Relaxed surfaces of MgGa2SiN4 (I-42m)

Miller indices refer to the conventional cell with roughly a = 4.6 Å, c = 8.6 Å. A slab's termination, or an adsorbate's site, needn't be the most stable one. Unless it was free, the lattice is the bulk crystal's, which may come from another functional.

A (110) slab (8 Ga, 4 Mg, 16 N and 4 Si atoms), relaxed in r2SCAN+rVV10 with the first 16 atoms held:
32
Lattice="5.3171 0 0 -1.4496 5.1157 0 0 0 25.7262" pbc="T T F"
N 4.502 0.616 10.367
Ga 2.659 0 10.55
Ga -0.725 2.558 10.55
N 1.119 3.174 10.733
Mg 0 0 12.153
N 1.892 0.809 12.153
Si 1.934 2.558 12.153
N 3.605 3.075 12.153
N 1.119 3.174 13.573
Ga 2.659 0 13.756
Ga -0.725 2.558 13.756
N 4.502 0.616 13.94
Si 0 0 15.36
N 1.671 0.517 15.36
Mg 1.934 2.558 15.36
N 3.826 3.367 15.36
N 1.1 3.188 7.122
N 4.468 0.642 7.529
Ga -0.534 2.493 7.515
Ga 1.324 4.95 7.515
Si 5.309 0.006 8.922
N 1.657 0.53 8.941
Mg 1.964 2.535 8.893
N 3.81 3.377 8.941
N 4.497 0.62 16.786
Ga -0.721 2.556 16.99
Ga 1.212 5.113 16.99
N 1.094 3.193 17.185
Si 2.143 2.4 18.287
N 1.86 0.794 18.557
N 3.611 3.109 18.557
Mg -1.399 5.077 18.551

A (102) slab (14 Ga, 7 Mg, 28 N and 7 Si atoms), relaxed in r2SCAN+rVV10:
56
Lattice="4.5347 0 0 0 12.4182 0 0 0 23.8471" pbc="T T F"
N 3.503 6.128 7.141
Mg 2.373 4.509 7.232
N 3.142 9.284 7.194
N 3.494 2.879 7.374
N 3.24 12.145 7.351
Ga 2.446 1.402 7.533
Ga 2.468 7.575 7.471
Si 2.431 10.702 7.583
Mg 4.532 9.058 8.738
N 1.189 10.725 8.745
N 0.985 1.448 8.75
Si 4.505 2.908 8.755
N 1.003 4.316 8.805
Ga 4.496 5.969 8.756
Ga 4.533 12.228 8.825
N 1.224 7.465 8.965
N 3.538 2.867 10.247
Ga 2.255 4.353 10.325
N 3.261 6.013 10.329
Mg 2.248 1.276 10.412
Si 2.246 7.429 10.396
N 3.256 8.877 10.42
Ga 2.249 10.533 10.431
N 3.492 12.041 10.488
N 1.258 7.424 11.841
Ga 4.509 2.717 11.922
Mg 4.525 5.794 11.924
Ga 4.509 8.872 11.925
N 0.962 10.57 11.868
Si 4.5 12.004 11.924
N 0.962 1.019 11.979
N 1.258 4.165 12.006
Ga 2.249 1.056 13.416
N 3.256 2.712 13.427
Mg 2.248 10.313 13.435
N 3.492 11.967 13.359
Si 2.246 4.16 13.451
N 3.261 5.576 13.518
Ga 2.255 7.236 13.522
N 3.538 8.722 13.6
N 1.224 4.124 14.882
N 1.003 7.273 15.042
Ga 4.533 11.779 15.022
N 1.189 0.863 15.102
Mg 4.532 2.531 15.109
Ga 4.496 5.62 15.091
Si 4.505 8.681 15.092
N 0.985 10.141 15.097
Si 2.431 0.887 16.264
Ga 2.446 10.187 16.314
Ga 2.468 4.014 16.376
N 3.494 8.71 16.473
N 3.24 11.862 16.496
Mg 2.373 7.08 16.616
N 3.142 2.305 16.653
N 3.503 5.46 16.706

A (101) slab (12 Ga, 6 Mg, 24 N and 6 Si atoms), relaxed in r2SCAN+rVV10:
48
Lattice="4.5347 0 0 0 9.6188 0 0 0 26.3175" pbc="T T F"
Mg 0.04 0.602 7.506
N 3.871 2.831 7.675
N 1.098 8.445 7.817
Ga 0.172 6.869 8.28
Ga 2.471 2.094 8.561
N 0.923 5.174 8.631
N 3.211 0.368 8.932
Si 0.029 3.731 8.989
Si 2.182 8.621 9.147
N 3.19 7.194 9.441
N 1.035 2.415 9.7
Ga 2.248 5.572 9.971
Ga 0.006 0.824 10.326
N 3.504 4.136 10.388
N 1.231 8.983 10.61
Mg 4.48 7.455 11.105
Mg 2.272 2.764 11.321
N 1.247 5.946 11.668
N 3.495 1.218 11.903
Ga 4.507 4.528 12.052
Ga 2.24 9.365 12.21
N 3.246 7.771 12.701
N 0.952 3.017 12.856
Si 2.233 6.38 13.045
Si 4.501 1.634 13.272
N 3.219 4.997 13.462
N 0.978 0.244 13.616
Ga 4.507 8.268 14.108
Ga 2.24 3.487 14.266
N 1.228 6.796 14.414
N 3.514 2.068 14.65
Mg 0.005 5.251 14.997
Mg 2.213 0.56 15.212
N 3.499 8.65 15.707
N 1.237 3.879 15.929
Ga 2.273 7.19 15.991
Ga 4.516 2.443 16.347
N 3.302 5.6 16.617
N 0.923 0.82 16.876
Si 4.449 9.013 17.171
Si 2.296 4.284 17.328
N 0.943 7.646 17.385
N 3.191 2.841 17.687
Ga 0.204 5.921 17.756
Ga 2.439 1.145 18.038
N 3.365 9.188 18.501
N 1.604 5.184 18.643
Mg 2.307 7.413 18.812

A (110) slab (12 Ga, 6 Mg, 24 N and 6 Si atoms), relaxed in r2SCAN+rVV10 with the first 16 atoms held:
48
Lattice="5.3171 0 0 -1.4496 5.1157 0 0 0 32.1393" pbc="T T F"
N 1.119 3.174 13.573
Ga 2.659 0 13.756
Ga -0.725 2.558 13.756
N 4.502 0.616 13.94
Si 0 0 15.36
N 1.671 0.517 15.36
Mg 1.934 2.558 15.36
N 3.826 3.367 15.36
N 4.502 0.616 16.78
Ga 2.659 0 16.963
Ga -0.725 2.558 16.963
N 1.119 3.174 17.146
Mg 0 0 18.566
N 1.892 0.809 18.566
Si 1.934 2.558 18.566
N 3.605 3.075 18.566
N 1.102 3.187 7.126
N 4.47 0.641 7.54
Ga -0.531 2.492 7.525
Ga 1.326 4.947 7.525
Si 5.311 0.005 8.932
Mg 1.971 2.53 8.889
N 1.659 0.527 8.952
N 3.813 3.375 8.952
N 4.501 0.617 10.376
Ga -0.721 2.556 10.564
Ga 1.212 5.112 10.564
N 1.125 3.169 10.72
Si 1.933 2.558 12.148
N 1.894 0.808 12.156
N 3.607 3.073 12.156
Mg -1.448 5.114 12.156
N 1.113 3.178 19.982
Ga 2.658 0.003 20.17
Ga 4.589 2.558 20.17
N 4.5 0.618 20.356
Mg 1.933 2.558 21.749
N 1.677 0.511 21.774
N 3.833 3.363 21.774
Si -1.447 5.114 21.777
N 4.501 0.617 23.202
Ga -0.715 2.552 23.403
Ga 1.217 5.108 23.403
N 1.101 3.188 23.59
Si 2.148 2.396 24.693
N 1.865 0.791 24.968
N 3.615 3.106 24.968
Mg -1.394 5.073 24.965

A (102) slab (22 Ga, 11 Mg, 44 N and 11 Si atoms), relaxed in r2SCAN+rVV10 with the first 36 atoms held:
88
Lattice="4.5347 0 0 0 12.4182 0 0 0 30.0423" pbc="T T F"
Ga 0 2.69 11.924
Mg 0 5.794 11.924
Ga 0 8.899 11.924
Si 0 12.004 11.924
N 1.004 1.016 11.983
N 1.263 4.174 12.041
N 3.271 2.708 13.412
N 3.531 11.968 13.355
Ga 2.267 1.034 13.472
Si 2.267 4.139 13.472
N 3.271 5.569 13.532
Ga 2.267 7.243 13.472
Mg 2.267 10.348 13.472
N 3.531 8.727 13.589
N 1.263 4.103 14.904
Mg 0 2.483 15.021
Ga 0 5.587 15.021
N 1.004 7.261 14.961
Si 0 8.692 15.021
Ga 0 11.796 15.021
N 1.263 0.862 15.138
N 1.004 10.123 15.081
N 3.531 8.656 16.453
N 3.271 11.814 16.51
Si 2.267 0.827 16.57
N 3.271 2.258 16.63
Ga 2.267 3.931 16.57
Mg 2.267 7.036 16.57
Ga 2.267 10.14 16.57
N 3.531 5.416 16.687
N 1.263 0.791 18.002
Ga 0 2.275 18.119
N 1.004 3.949 18.059
Si 0 5.38 18.119
Ga 0 8.484 18.119
Mg 0 11.589 18.119
N 3.527 6.124 7.145
Mg 2.393 4.507 7.246
N 3.168 9.285 7.188
N 3.518 2.88 7.384
N 3.266 12.147 7.352
Ga 2.47 1.403 7.541
Ga 2.495 7.576 7.463
Si 2.458 10.703 7.582
Mg 0.022 9.059 8.733
N 1.217 10.725 8.744
N 1.011 1.449 8.76
Si 4.527 2.908 8.766
N 1.024 4.316 8.822
Ga 4.517 5.968 8.761
Ga 0.027 12.228 8.826
N 1.247 7.466 8.954
N 3.559 2.867 10.257
Ga 2.268 4.349 10.349
N 3.274 6.012 10.335
Mg 2.28 1.269 10.423
Si 2.265 7.433 10.385
N 3.282 8.877 10.418
Ga 2.28 10.535 10.432
N 3.526 12.036 10.488
N 1.264 7.428 11.819
N 1 10.572 11.871
N 1 6.811 18.171
N 1.264 9.956 18.223
Mg 2.28 3.696 19.62
N 3.526 5.347 19.554
Ga 2.28 6.849 19.61
N 3.282 8.506 19.624
Ga 2.268 0.616 19.693
Si 2.265 9.951 19.658
N 3.274 11.371 19.707
N 3.559 2.098 19.786
N 1.247 9.918 21.089
N 1.024 0.649 21.22
Ga 0.027 5.156 21.216
Si 4.527 2.057 21.277
N 1.011 3.516 21.283
N 1.217 6.658 21.298
Mg 0.022 8.324 21.309
Ga 4.517 11.416 21.282
Ga 2.47 3.562 22.502
Si 2.458 6.68 22.46
Ga 2.495 9.808 22.58
N 3.518 2.085 22.659
N 3.266 5.236 22.69
Mg 2.393 0.458 22.796
N 3.168 8.098 22.854
N 3.527 11.259 22.898
